Relaxed structures from a DFT study of SiH2Cl2 adsorbed on bare GaAs(110)

They can include metastable forms and reference structures, such as a clean host or a free molecule. Learned potentials proposed many of the starting structures, and made any amorphous part.

A slab (As30Cl2Ga30H2Si), relaxed in r2SCAN+rVV10 with the first 24 atoms held:
65
Lattice="11.9803 0 0 0 11.2952 0 0 0 29" pbc="T T F"
As 1.997 1.584 5
As 5.99 1.583 5.001
As 9.984 1.584 5
As 1.997 7.231 5
As 5.99 7.231 5
As 9.984 7.231 5
Ga 0 0.397 5.671
Ga 3.993 0.396 5.671
Ga 7.987 0.396 5.671
Ga 0 6.044 5.671
Ga 3.993 6.044 5.671
Ga 7.987 6.044 5.671
Ga 1.996 2.787 7.159
Ga 5.99 2.787 7.159
Ga 9.984 2.787 7.159
As 0 4.211 7.239
As 3.993 4.21 7.239
As 7.987 4.21 7.239
Ga 1.997 8.434 7.158
Ga 5.99 8.434 7.159
Ga 9.984 8.434 7.158
As 0 9.858 7.238
As 3.994 9.858 7.238
As 7.987 9.858 7.238
Ga 0.004 0.005 9.226
Ga 3.992 0 9.232
Ga 7.981 0.005 9.226
As 1.998 1.439 9.234
As 5.987 1.439 9.234
As 9.983 1.435 9.235
Ga -0.001 5.638 9.24
Ga 3.992 5.639 9.235
Ga 7.986 5.638 9.239
As 1.997 7.072 9.231
As 5.988 7.072 9.231
As 9.983 7.072 9.222
As 3.991 4.211 11.238
As 7.99 4.217 11.242
As 11.972 4.216 11.243
As 0.009 9.849 11.203
As 7.974 9.849 11.202
As 3.991 9.853 11.221
Ga 1.99 2.793 11.309
Ga 5.993 2.793 11.309
Ga 9.981 2.783 11.314
Ga 2 8.423 11.302
Ga 5.983 8.424 11.301
Ga 9.981 8.45 11.268
Ga 0.005 0.374 12.774
Ga 3.99 0.392 12.786
Ga 7.976 0.374 12.774
Ga 3.991 6.047 12.805
Ga 7.993 6.033 12.843
Ga 11.968 6.035 12.841
As 9.981 7.289 13.422
As 9.981 1.534 13.451
As 1.991 1.572 13.461
As 5.99 1.571 13.46
As 1.996 7.238 13.469
As 5.986 7.241 13.468
Cl 8.232 4.316 15.295
Cl 11.635 4.331 15.341
Si 9.918 4.881 16.33
H 9.909 6.341 16.492
H 9.904 4.135 17.598

A slab (As30Cl2Ga30H2Si), relaxed in r2SCAN+rVV10 with the first 24 atoms held:
65
Lattice="11.9803 0 0 0 11.2952 0 0 0 29" pbc="T T F"
As 1.997 1.584 5
As 5.99 1.583 5.001
As 9.984 1.584 5
As 1.997 7.231 5
As 5.99 7.231 5
As 9.984 7.231 5
Ga 0 0.397 5.671
Ga 3.993 0.396 5.671
Ga 7.987 0.396 5.671
Ga 0 6.044 5.671
Ga 3.993 6.044 5.671
Ga 7.987 6.044 5.671
Ga 1.996 2.787 7.159
Ga 5.99 2.787 7.159
Ga 9.984 2.787 7.159
As 0 4.211 7.239
As 3.993 4.21 7.239
As 7.987 4.21 7.239
Ga 1.997 8.434 7.158
Ga 5.99 8.434 7.159
Ga 9.984 8.434 7.158
As 0 9.858 7.238
As 3.994 9.858 7.238
As 7.987 9.858 7.238
As 1.997 1.428 9.232
As 5.989 1.426 9.23
As 9.986 1.427 9.226
Ga 0.004 5.649 9.231
Ga 3.992 5.646 9.233
Ga 7.982 5.652 9.227
As 1.997 7.085 9.234
As 5.987 7.085 9.233
As 9.984 7.08 9.231
Ga 0.002 11.287 9.238
Ga 3.992 11.289 9.234
Ga 7.989 11.29 9.234
As 0.009 4.205 11.216
As 3.992 4.207 11.224
As 7.98 4.207 11.208
As 3.991 9.859 11.235
As 7.992 9.859 11.234
As 11.977 9.867 11.237
Ga 2 2.774 11.308
Ga 5.986 2.784 11.297
Ga 9.983 2.8 11.28
Ga 1.99 8.439 11.309
Ga 5.991 8.44 11.307
Ga 9.991 8.432 11.305
Ga 3.985 0.4 12.802
Ga 7.985 0.416 12.784
Ga 0.014 6.032 12.787
Ga 3.999 6.042 12.789
Ga 7.978 6.029 12.78
Ga 11.967 0.36 12.873
As 9.972 1.629 13.435
As 9.983 7.194 13.447
As 1.993 1.59 13.471
As 5.984 1.59 13.464
As 2.003 7.225 13.465
As 5.996 7.229 13.464
H 8.973 9.943 14.711
Cl 11.835 10.012 15.214
Si 9.87 10.119 15.869
H 9.704 0.119 16.546
Cl 9.565 8.618 17.203

A slab (As30Cl2Ga30H2Si), relaxed in r2SCAN+rVV10 with the first 24 atoms held:
65
Lattice="11.9803 0 0 0 11.2952 0 0 0 29" pbc="T T F"
As 1.997 1.584 5
As 5.99 1.583 5.001
As 9.984 1.584 5
As 1.997 7.231 5
As 5.99 7.231 5
As 9.984 7.231 5
Ga 0 0.397 5.671
Ga 3.993 0.396 5.671
Ga 7.987 0.396 5.671
Ga 0 6.044 5.671
Ga 3.993 6.044 5.671
Ga 7.987 6.044 5.671
Ga 1.996 2.787 7.159
Ga 5.99 2.787 7.159
Ga 9.984 2.787 7.159
As 0 4.211 7.239
As 3.993 4.21 7.239
As 7.987 4.21 7.239
Ga 1.997 8.434 7.158
Ga 5.99 8.434 7.159
Ga 9.984 8.434 7.158
As 0 9.858 7.238
As 3.994 9.858 7.238
As 7.987 9.858 7.238
As 2.003 1.42 9.231
As 5.986 1.425 9.228
As 9.976 1.399 9.197
Ga 3.994 5.64 9.235
Ga 0.008 5.665 9.222
Ga 7.986 5.659 9.228
As 2.007 7.088 9.233
As 5.985 7.081 9.232
As 9.986 7.095 9.244
Ga 0.011 11.286 9.235
Ga 3.998 11.275 9.246
Ga 7.964 11.275 9.25
Ga 9.979 2.867 11.147
As 0.016 4.221 11.193
As 4.005 4.197 11.22
As 7.961 4.226 11.224
As 11.978 9.835 11.228
As 7.973 9.885 11.248
Ga 2.003 2.789 11.286
Ga 5.994 2.751 11.309
Ga 2.004 8.408 11.33
Ga 6.008 8.422 11.314
Ga 9.939 8.431 11.343
As 4.001 9.849 11.252
Ga 0.198 0.336 12.804
Ga 4.045 0.393 12.818
Ga 3.986 6.025 12.794
Ga 7.976 6.053 12.817
Ga 11.945 5.974 12.858
As 9.975 1.362 13.108
Ga 7.796 0.041 13.205
As 2.071 1.621 13.491
As 5.987 1.631 13.485
As 1.979 7.19 13.475
As 5.968 7.222 13.477
As 9.976 7.228 13.485
H 8.833 3.875 14.604
Si 9.924 2.899 14.859
Cl 11.675 4.027 15.024
Cl 8.055 10.164 15.036
H 9.753 2.242 16.169

A slab (As30Cl2Ga30H2Si), relaxed in r2SCAN+rVV10 with the first 24 atoms held:
65
Lattice="11.9803 0 0 0 11.2952 0 0 0 29" pbc="T T F"
As 1.997 1.584 5
As 5.99 1.583 5.001
As 9.984 1.584 5
As 1.997 7.231 5
As 5.99 7.231 5
As 9.984 7.231 5
Ga 0 0.397 5.671
Ga 3.993 0.396 5.671
Ga 7.987 0.396 5.671
Ga 0 6.044 5.671
Ga 3.993 6.044 5.671
Ga 7.987 6.044 5.671
Ga 1.996 2.787 7.159
Ga 5.99 2.787 7.159
Ga 9.984 2.787 7.159
As 0 4.211 7.239
As 3.993 4.21 7.239
As 7.987 4.21 7.239
Ga 1.997 8.434 7.158
Ga 5.99 8.434 7.159
Ga 9.984 8.434 7.158
As 0 9.858 7.238
As 3.994 9.858 7.238
As 7.987 9.858 7.238
Ga 0.009 0.011 9.227
Ga 7.987 0.019 9.22
As 2.005 1.44 9.237
As 5.982 1.435 9.229
As 9.989 1.447 9.243
Ga 3.981 5.627 9.247
Ga 7.973 5.644 9.228
As 9.989 7.047 9.195
As 1.996 7.074 9.229
As 5.978 7.068 9.231
Ga 3.991 11.288 9.234
Ga 0.021 5.623 9.257
Ga 9.995 8.514 11.145
As 7.987 4.184 11.21
As 3.979 9.845 11.219
As 0.026 9.874 11.21
As 7.972 9.87 11.204
Ga 1.969 2.764 11.337
Ga 5.972 2.773 11.31
Ga 10.024 2.786 11.341
As 0.013 4.242 11.265
As 3.978 4.203 11.255
Ga 1.992 8.396 11.313
Ga 5.983 8.442 11.282
Ga 3.971 0.378 12.794
Ga 7.985 0.398 12.79
Ga 3.971 6.047 12.82
Ga 7.821 5.984 12.776
Ga 11.949 0.34 12.877
As 10.019 7.012 13.109
Ga 0.219 5.695 13.227
As 1.984 1.551 13.494
As 5.975 1.562 13.46
As 9.961 1.586 13.483
As 2.034 7.282 13.491
As 5.958 7.271 13.485
H 8.7 9.544 14.517
Si 9.764 8.557 14.836
Cl 11.929 4.52 15.052
Cl 11.526 9.646 15.068
H 9.508 7.916 16.141
